Relaxed structures from a DFT study of the aqueous equilibrium [Ag(C3H4N2)(H2O)2]⁺ ⇌ [Ag(C3H4N2)(OH)] + H2O + H⁺; ligand, in any protonation state: pyrazole

They can include metastable forms and fragments. Learned potentials proposed many of the starting structures.

A dissolved species (1 Ag, 3 C, 6 H, 2 N and 1 O atoms, charge +1, singlet), relaxed in B3LYP-D4 in a continuum of water:
13
pbc="F F F"
Ag -0.141 -1.857 -0.052
C 0.199 2.329 -0.749
C 0.11 2.402 0.636
C -0.008 1.067 1.062
N 0.007 0.241 0.006
N 0.134 1.025 -1.082
H 0.303 3.098 -1.513
H 0.128 3.297 1.253
H -0.103 0.666 2.069
O -0.317 -4.021 -0.151
H 0.507 -4.484 0.076
H -0.987 -4.377 0.458
H 0.17 0.615 -2.013

A dissolved species (1 Ag, 3 C, 10 H, 2 N and 3 O atoms, charge +1, singlet), relaxed in B3LYP-D4 in a continuum of water:
19
pbc="F F F"
Ag -0.682 0.541 0.312
C 2.546 -2.223 -0.532
C 2.202 -1.981 -1.855
C 1.131 -1.069 -1.788
N 0.843 -0.777 -0.513
N 1.711 -1.486 0.232
H 3.31 -2.854 -0.081
H 2.661 -2.405 -2.745
H 0.558 -0.614 -2.594
O -0.892 3.005 0.036
O -1.384 1.046 2.619
O -3.129 0.563 -0.066
H 1.687 -1.426 1.248
H -1.075 3.374 0.915
H -0.045 3.402 -0.22
H -2.042 0.393 2.905
H -0.648 0.937 3.242
H -3.357 0.094 -0.884
H -3.395 1.481 -0.232

A dissolved species (1 Ag, 3 C, 6 H, 2 N and 1 O atoms, charge +1, singlet), relaxed in B3LYP-D4 in a continuum of water:
13
pbc="F F F"
Ag -1.014 -1.497 -0.46
C 1.386 1.639 1.131
C 0.997 2.304 -0.025
C 0.168 1.394 -0.704
N 0.062 0.254 -0.006
N 0.808 0.422 1.103
H 2.024 1.937 1.962
H 1.274 3.308 -0.335
H -0.353 1.503 -1.654
O -2.173 -3.267 -0.96
H -1.754 -3.816 -1.645
H 0.882 -0.322 1.794
H -2.306 -3.861 -0.202

A dissolved species (1 Ag, 3 C, 8 H, 2 N and 2 O atoms, charge +1, singlet), relaxed in B3LYP-D4 in a continuum of water:
16
pbc="F F F"
Ag 0.546 -0.974 -0.845
C -0.311 1.238 1.234
C -1.23 2.285 1.427
C -1.997 2.304 0.268
N -1.531 1.321 -0.529
N -0.506 0.661 0.04
H 0.476 0.875 1.893
H -1.323 2.937 2.291
H -2.828 2.934 -0.045
O 1.44 -2.451 -2.281
O 1.931 -2.28 0.864
H -1.864 1.056 -1.454
H 1.024 -2.446 -3.159
H 1.357 -3.367 -1.967
H 2.854 -2.31 0.567
H 1.962 -1.782 1.697

A dissolved species (1 Ag, 3 C, 8 H, 2 N and 2 O atoms, charge +1, singlet), relaxed in B3LYP-D4 in a continuum of water:
16
pbc="F F F"
Ag 0.145 1.219 0.928
C 0.065 -1.864 -2.035
C 0.35 -0.829 -2.917
C 0.421 0.322 -2.111
N 0.195 0.008 -0.828
N -0.019 -1.321 -0.803
H -0.083 -2.931 -2.188
H 0.487 -0.897 -3.993
H 0.623 1.354 -2.393
O 0.231 2.786 2.504
O -0.329 -0.505 2.848
H -0.211 -1.387 2.46
H 0.02 3.677 2.181
H -0.216 -1.794 0.077
H -1.279 -0.456 3.043
H -0.4 2.619 3.224

A dissolved species (1 Ag, 3 C, 8 H, 2 N and 2 O atoms, charge +1, singlet), relaxed in B3LYP-D4 in a continuum of water:
16
pbc="F F F"
Ag 0.521 -0.978 -0.854
C -0.379 1.168 1.275
C -1.269 2.24 1.464
C -1.962 2.345 0.264
N -1.484 1.383 -0.552
N -0.52 0.656 0.045
H 0.352 0.744 1.961
H -1.392 2.854 2.353
H -2.748 3.021 -0.067
O 1.351 -2.489 -2.295
O 2.044 -2.213 0.787
H -1.769 1.175 -1.507
H 0.793 -2.626 -3.078
H 1.431 -3.366 -1.884
H 2.957 -2.19 0.461
H 2.074 -1.724 1.625

A dissolved species with 12 outer waters (1 Ag, 3 C, 34 H, 2 N and 15 O atoms, charge +1, singlet), relaxed in B3LYP-D4 in a continuum of water:
55
pbc="F F F"
Ag 0.278 -0.609 -0.529
C 4.173 -2.393 -0.877
C 4.207 -1.718 -2.093
C 2.935 -1.125 -2.208
N 2.189 -1.418 -1.135
N 2.953 -2.188 -0.342
H 4.917 -2.997 -0.361
H 5.032 -1.667 -2.799
H 2.53 -0.501 -3.002
O 1.516 2.333 -1.258
O 0.166 0.584 1.672
O -1.907 -0.31 -0.996
H 2.577 -2.519 0.564
H 0.822 2.618 -0.625
H 2.212 1.903 -0.709
H -0.489 0.257 2.335
H 1.055 0.392 2.051
H -1.988 -0.063 -1.96
H -2.285 0.472 -0.515
O 1.788 -2.777 2.14
H 0.793 -2.803 2.178
H 2.098 -3.516 2.684
O -0.479 2.931 0.627
H -0.197 2.119 1.133
H -0.337 3.682 1.223
O -3.704 2.729 -2.447
H -3.472 3.642 -2.681
H -4.641 2.644 -2.686
O -2.07 0.639 -3.483
H -1.141 0.968 -3.565
H -2.609 1.423 -3.243
O -0.894 -2.791 2.358
H -1.524 -2.763 1.604
H -1.131 -1.991 2.877
O -1.704 -0.352 3.432
H -1.797 0.007 4.327
H -2.572 -0.203 2.97
O -3.907 -0.105 1.889
H -3.667 0.624 1.277
H -3.714 -0.925 1.386
O 2.649 -0.21 2.48
H 2.978 -0.015 3.369
H 2.419 -1.172 2.471
O -2.9 -2.354 0.458
H -3.419 -3.016 -0.023
H -2.568 -1.717 -0.223
O 3.573 1.247 0.294
H 3.288 0.679 1.045
H 4.115 0.668 -0.264
O -2.983 1.912 0.143
H -3.312 2.279 -0.707
H -2.147 2.4 0.342
O 0.569 1.35 -3.603
H 0.8 2.029 -4.254
H 0.925 1.687 -2.74

A dissolved species with 12 outer waters (1 Ag, 3 C, 32 H, 2 N and 14 O atoms, charge +1, singlet), relaxed in B3LYP-D4 in a continuum of water:
52
pbc="F F F"
Ag -0.378 1.316 1.348
C -1.886 4.098 1.499
C -2.859 4.833 0.799
C -3.234 4.008 -0.258
N -2.513 2.875 -0.16
N -1.69 2.912 0.903
H -1.325 4.362 2.393
H -3.237 5.825 1.031
H -3.953 4.146 -1.063
O 0.43 0.325 -2.008
O 0.762 -0.437 1.812
H -2.523 2.026 -0.765
H -0.53 0.342 -1.765
H 0.751 -0.581 -1.789
H 1.65 -0.577 1.374
H 0.826 -0.842 2.713
O -0.569 -2.54 0.592
H -0.179 -1.738 1.013
H -0.5 -3.221 1.305
O -0.183 -4.146 2.804
H -0.989 -4.384 3.286
H 0.236 -3.432 3.339
O 1.16 -2.004 3.969
H 2.1 -2.195 3.71
H 1.178 -1.767 4.909
O 4.215 1.226 -0.247
H 3.35 1.678 -0.421
H 4.658 1.183 -1.108
O -0.047 0.621 -4.699
H 0.225 0.48 -3.758
H 0.333 -0.125 -5.187
O -3.042 -1.709 -0.191
H -3.557 -1.495 0.602
H -2.178 -2.057 0.147
O 3.587 -2.514 2.883
H 4.375 -2.155 3.319
H 3.495 -1.998 2.045
O -2.763 0.494 -4.267
H -3.123 -0.334 -4.62
H -1.807 0.492 -4.524
O 3.035 -1.073 0.605
H 3.534 -0.292 0.253
H 2.617 -1.519 -0.166
O 1.702 2.2 -0.534
H 1.231 1.54 -1.109
H 1.519 3.066 -0.929
O 1.367 -2.195 -1.295
H 0.657 -2.51 -0.68
H 1.493 -2.896 -1.951
O -2.261 0.518 -1.564
H -2.557 0.451 -2.504
H -2.603 -0.282 -1.091

A dissolved species (1 Ag, 3 C, 5 H, 2 N and 1 O atoms, singlet), relaxed in B3LYP-D4 in a continuum of water:
12
pbc="F F F"
Ag -0.863 1.897 -0.858
C 1.24 -1.629 0.252
C 0.152 -1.819 1.094
C -0.684 -0.712 0.86
N -0.14 0.094 -0.062
N 1.025 -0.478 -0.418
H 2.139 -2.218 0.08
H -0.015 -2.644 1.782
H -1.643 -0.46 1.308
O -1.637 3.631 -1.675
H 1.623 -0.041 -1.116
H -1.196 4.379 -1.248

A dissolved species (1 Ag, 3 C, 5 H, 2 N and 1 O atoms, singlet), relaxed in B3LYP-D4 in a continuum of water:
12
pbc="F F F"
Ag 1.347 1.132 0.238
C -2.012 -0.96 -1.048
C -1.737 -1.811 0.04
C -0.6 -1.246 0.619
N -0.248 -0.146 -0.091
N -1.115 0.037 -1.12
H -2.819 -1.026 -1.78
H -2.28 -2.699 0.358
H -0.022 -1.559 1.489
O 3.038 2.443 0.628
H 2.774 3.367 0.772
H 3.675 2.469 -0.105

A dissolved species (1 Ag, 3 C, 5 H, 2 N and 1 O atoms, singlet), relaxed in B3LYP-D4 in a continuum of water:
12
pbc="F F F"
Ag 1.38 1.099 0.261
C -1.828 -0.939 -1.433
C -1.948 -1.538 -0.164
C -0.914 -0.961 0.572
N -0.245 -0.089 -0.223
N -0.803 -0.071 -1.461
H -2.436 -1.1 -2.325
H -2.675 -2.277 0.169
H -0.613 -1.115 1.608
O 3.077 2.376 0.73
H 3.931 1.925 0.616
H 3.075 2.689 1.65

A dissolved species (1 Ag, 3 C, 5 H, 2 N and 1 O atoms, singlet), relaxed in B3LYP-D4 in a continuum of water:
12
pbc="F F F"
Ag 1.366 -1.252 -1.283
C -1.478 1.351 0.52
C -1.093 0.696 1.684
C -0.121 -0.233 1.271
N 0.071 -0.148 -0.053
N -0.76 0.817 -0.489
H -2.198 2.146 0.336
H -1.465 0.866 2.691
H 0.444 -0.953 1.859
O 2.595 -2.416 -2.471
H -0.791 1.064 -1.477
H 3.429 -1.938 -2.588

A dissolved species (1 Ag, 3 C, 5 H, 2 N and 1 O atoms, singlet), relaxed in B3LYP-D4 in a continuum of water:
12
pbc="F F F"
Ag -1.454 0.849 0.564
C 1.373 -1.875 -0.814
C 2.254 -0.777 -0.782
C 1.456 0.273 -0.326
N 0.201 -0.194 -0.111
N 0.143 -1.517 -0.41
H 1.574 -2.906 -1.112
H 3.31 -0.749 -1.048
H 1.703 1.318 -0.143
O -3.173 1.986 1.258
H -3.978 1.802 0.744
H -3.409 1.788 2.18

A dissolved species with 12 outer waters (1 Ag, 3 C, 29 H, 2 N and 13 O atoms, singlet), relaxed in B3LYP-D4 in a continuum of water:
48
pbc="F F F"
Ag 0.696 -1.016 1.635
C 1.718 -4.619 -0.32
C 1.336 -5.222 0.876
C 0.951 -4.155 1.707
N 1.091 -2.992 1.055
N 1.559 -3.291 -0.17
H 2.086 -5.037 -1.255
H 1.337 -6.283 1.112
H 0.583 -4.17 2.731
O 0.318 0.976 2.123
H 1.712 -2.517 -0.854
H 0.024 1.052 3.042
O 2.256 2.54 1.239
H 1.543 1.95 1.626
H 2.422 2.17 0.343
O -2.31 -2.585 -0.234
H -2.677 -1.925 0.41
H -3.084 -2.971 -0.669
O -1.535 1.39 0.316
H -0.832 1.3 1.033
H -1.427 2.291 -0.062
O 0.909 4.842 0.891
H 1.459 4.018 1.02
H 1.509 5.488 0.488
O 2.598 1.471 -1.332
H 1.913 1.945 -1.881
H 3.451 1.693 -1.736
O 1.637 -1.108 -1.849
H 2.092 -0.262 -1.635
H 0.677 -0.89 -1.751
O 0.672 2.706 -2.762
H 0.121 2.027 -3.218
H 0.065 3.143 -2.122
O -0.943 3.865 -0.817
H -0.3 4.308 -0.2
H -1.605 4.536 -1.041
O -2.104 -0.923 3.977
H -1.284 -1.439 3.925
H -2.682 -1.444 4.557
O -3.178 -0.595 1.414
H -2.8 -0.702 2.316
H -2.713 0.182 1.033
O -0.841 0.699 -3.956
H -1.706 1.007 -4.265
H -1.026 0.19 -3.128
O -1.018 -0.522 -1.545
H -1.491 -1.314 -1.196
H -1.181 0.191 -0.873

A dissolved species with 12 outer waters (1 Ag, 3 C, 29 H, 2 N and 13 O atoms, singlet), relaxed in B3LYP-D4 in a continuum of water:
48
pbc="F F F"
Ag 0.177 -1.379 1.38
C -3.96 -1.402 1.221
C -3.913 -2.449 2.153
C -2.544 -2.648 2.367
N -1.848 -1.776 1.61
N -2.714 -1.003 0.902
H -4.826 -0.919 0.766
H -4.744 -2.985 2.606
H -2.031 -3.36 3.013
O 2.142 -0.645 0.966
H 2.557 -1.102 0.182
H 2.779 -0.612 1.74
O -1.686 1.665 0.876
H -2.066 0.751 0.889
H -1.699 1.907 -0.075
O -3.52 -0.748 -3.65
H -3.355 0.184 -3.937
H -3.314 -1.292 -4.425
O 3.627 -0.282 3.117
H 3.195 0.577 3.341
H 4.554 -0.056 2.875
O 2.905 -1.915 -1.238
H 1.992 -2.157 -1.545
H 3.258 -1.325 -1.922
O -1.608 -0.771 -1.657
H -2.311 -0.874 -2.343
H -2.068 -0.827 -0.777
O 2.176 2.053 3.535
H 1.75 2.124 2.646
H 2.694 2.865 3.634
O 1.076 1.946 0.991
H 0.1 1.783 1.029
H 1.478 1.057 0.865
O -1.403 1.95 -1.936
H -1.354 0.965 -1.864
H -0.471 2.272 -1.925
O 1.169 2.916 -1.595
H 1.861 2.429 -2.068
H 1.225 2.599 -0.66
O -2.897 1.877 -4.218
H -3.642 2.491 -4.137
H -2.344 2.029 -3.41
O 6.25 0.246 2.347
H 6.813 0.579 3.064
H 6.291 0.936 1.667
O 0.366 -2.639 -1.868
H -0.357 -1.962 -1.808
H 0.239 -3.075 -2.723

A dissolved species with 12 outer waters (1 Ag, 3 C, 33 H, 2 N and 15 O atoms, singlet), relaxed in B3LYP-D4 in a continuum of water:
54
pbc="F F F"
Ag -0.782 -0.242 1.877
C 1.475 1.154 5.144
C 0.709 0.28 5.912
C -0.159 -0.338 4.995
N 0.069 0.131 3.76
N 1.062 1.034 3.869
H 2.274 1.842 5.412
H 0.771 0.114 6.984
H -0.928 -1.09 5.163
O -1.525 -0.416 -0.075
O 1.687 2.002 1.33
O -0.309 1.989 -0.664
H 1.389 1.513 3.005
H -0.977 -1.108 -0.491
H 0.904 2.159 0.756
H 2.116 1.227 0.887
H 0.363 1.718 -1.331
H -0.763 1.13 -0.446
O 2.781 -0.022 -0.156
H 2.353 0.207 -1.013
H 2.435 -0.916 0.089
O -0.154 -2.644 -1.491
H -0.995 -3.153 -1.405
H -0.245 -2.078 -2.289
O -5.225 -0.737 -1.887
H -5.457 -1.378 -2.576
H -4.366 -0.343 -2.181
O 1.671 -2.425 0.503
H 2.268 -3.184 0.421
H 1.006 -2.54 -0.221
O -0.468 -0.767 -3.523
H -0.551 -0.971 -4.466
H -1.336 -0.372 -3.245
O -3.749 -1.928 0.217
H -4.365 -1.565 -0.456
H -2.95 -1.331 0.163
O 1.481 0.829 -2.461
H 1.976 1.309 -3.142
H 0.835 0.255 -2.943
O -2.726 0.26 -2.394
H -2.676 1.242 -2.454
H -2.341 0.051 -1.498
O 5.297 1.03 0.072
H 4.436 0.562 -0.056
H 5.722 1.018 -0.798
O -2.546 -3.963 -1.132
H -3.036 -3.281 -0.599
H -2.465 -4.733 -0.549
O 4.047 3.479 0.792
H 4.568 2.695 0.517
H 3.165 3.099 0.994
O -2.309 3.013 -2.235
H -1.917 3.419 -3.023
H -1.539 2.763 -1.662
